Relaxed structures from a DFT study of the reaction O2* → 2 O* on Rh(111) precovered with 1.9 (EtCp) per nm²

They can include metastable forms and reference structures, such as a clean host or a free molecule. Learned potentials proposed many of the starting structures, and made any amorphous part.

A slab (C21H27Rh100), relaxed in rev-vdW-DF2 with the first 50 atoms held:
148
Lattice="13.4753 0 0 -6.7377 11.67 0 0 0 25" pbc="T T F"
Rh 0 1.556 6
Rh 2.695 1.556 6
Rh 5.39 1.556 6
Rh 8.085 1.556 6
Rh 10.78 1.556 6
Rh -1.347 3.89 6
Rh 1.348 3.89 6
Rh 4.043 3.89 6
Rh 6.738 3.89 6
Rh 9.433 3.89 6
Rh -2.695 6.224 6
Rh 0 6.224 6
Rh 2.695 6.224 6
Rh 5.39 6.224 6
Rh 8.085 6.224 6
Rh -4.043 8.558 6
Rh -1.347 8.558 6
Rh 1.348 8.558 6
Rh 4.043 8.558 6
Rh 6.738 8.558 6
Rh -5.39 10.892 6
Rh -2.695 10.892 6
Rh 0 10.892 6
Rh 2.695 10.892 6
Rh 5.39 10.892 6
Rh 1.348 0.778 8.2
Rh 4.043 0.778 8.2
Rh 6.738 0.778 8.2
Rh 9.433 0.778 8.2
Rh 12.128 0.778 8.2
Rh 0 3.112 8.2
Rh 2.695 3.112 8.2
Rh 5.39 3.112 8.2
Rh 8.085 3.112 8.2
Rh 10.78 3.112 8.2
Rh -1.347 5.446 8.2
Rh 1.348 5.446 8.2
Rh 4.043 5.446 8.2
Rh 6.738 5.446 8.2
Rh 9.433 5.446 8.2
Rh -2.695 7.78 8.2
Rh 0 7.78 8.2
Rh 2.695 7.78 8.2
Rh 5.39 7.78 8.2
Rh 8.085 7.78 8.2
Rh -4.043 10.114 8.2
Rh -1.347 10.114 8.2
Rh 1.348 10.114 8.2
Rh 4.043 10.114 8.2
Rh 6.738 10.114 8.2
Rh 2.692 0.003 10.376
Rh 8.083 0.018 10.385
Rh 10.781 0.009 10.368
Rh -1.346 2.33 10.373
Rh 1.357 2.336 10.377
Rh 4.033 2.33 10.375
Rh 6.745 2.319 10.375
Rh 9.432 2.332 10.375
Rh -0.006 4.675 10.379
Rh 2.69 4.678 10.364
Rh 5.395 4.659 10.355
Rh 8.1 4.655 10.366
Rh 10.774 4.662 10.363
Rh -4.036 7.008 10.352
Rh -1.328 6.991 10.379
Rh 1.346 7 10.377
Rh 4.029 6.995 10.37
Rh 6.741 7.002 10.352
Rh -2.689 9.344 10.368
Rh 0.009 9.335 10.365
Rh 2.686 9.339 10.365
Rh 5.382 9.336 10.353
Rh -5.389 9.359 10.378
Rh -6.726 11.667 10.367
Rh -1.354 11.666 10.365
Rh -0.025 1.56 12.509
Rh 5.401 1.564 12.507
Rh -1.339 3.903 12.509
Rh 1.345 3.882 12.503
Rh 4.058 3.902 12.51
Rh 6.715 3.907 12.507
Rh -2.708 6.231 12.515
Rh 5.406 6.218 12.517
Rh 8.081 6.238 12.512
Rh -4.053 8.531 12.508
Rh 6.721 8.546 12.521
Rh -1.365 8.57 12.509
Rh 4.067 8.569 12.509
Rh -0.013 10.887 12.521
Rh 2.695 10.869 12.513
Rh 5.384 10.879 12.515
Rh 10.78 1.534 12.607
Rh 1.346 8.569 12.612
Rh -2.698 10.88 12.609
Rh 2.699 1.574 12.687
Rh 9.438 3.908 12.671
Rh 2.716 6.222 12.675
Rh -5.403 10.873 12.743
Rh 8.073 1.545 12.76
Rh -0.02 6.232 12.759
C 10.273 1.831 14.636
C 1.398 7.961 14.636
C -3.207 11.195 14.638
C 3.385 0.997 14.678
C 1.985 1.326 14.718
C 10.186 3.304 14.661
C 8.803 3.696 14.713
C 2.153 5.713 14.713
C 2.588 7.083 14.672
C 1.224 0.061 14.755
C 8.878 1.325 14.784
C 7.993 2.463 14.756
C 0.676 5.708 14.761
C 0.211 7.073 14.78
C -4.581 10.632 14.77
H -2.557 6.217 14.899
H -4.28 8.507 14.902
H 6.662 8.837 14.881
H -0.073 11.133 14.875
H 4.18 1.652 15.039
H 11.013 3.927 15.001
H 3.56 7.429 15.029
H -1.421 8.457 14.978
H 1.575 2.258 15.113
H 8.437 4.646 15.107
H 2.753 4.886 15.096
H 2.431 10.89 15.073
H 0.211 0.008 15.157
H 11.073 1.334 15.201
H 6.98 2.461 15.162
H 0.121 4.864 15.174
H 1.416 8.895 15.208
H -2.4 10.727 15.217
C -0.994 7.592 15.531
C -4.771 9.318 15.487
C 8.641 0.06 15.572
C -2.092 6.586 15.837
C 7.271 8.919 15.806
C 0.449 11.364 15.828
H 6.639 0.517 16.314
H 7.241 7.939 16.304
H -1.706 5.718 16.393
H -2.888 7.046 16.439
H -4.19 9.384 16.43
H 9.158 0.196 16.544
H -0.612 8.013 16.483
H 6.779 9.655 16.46
H 0.371 10.48 16.478
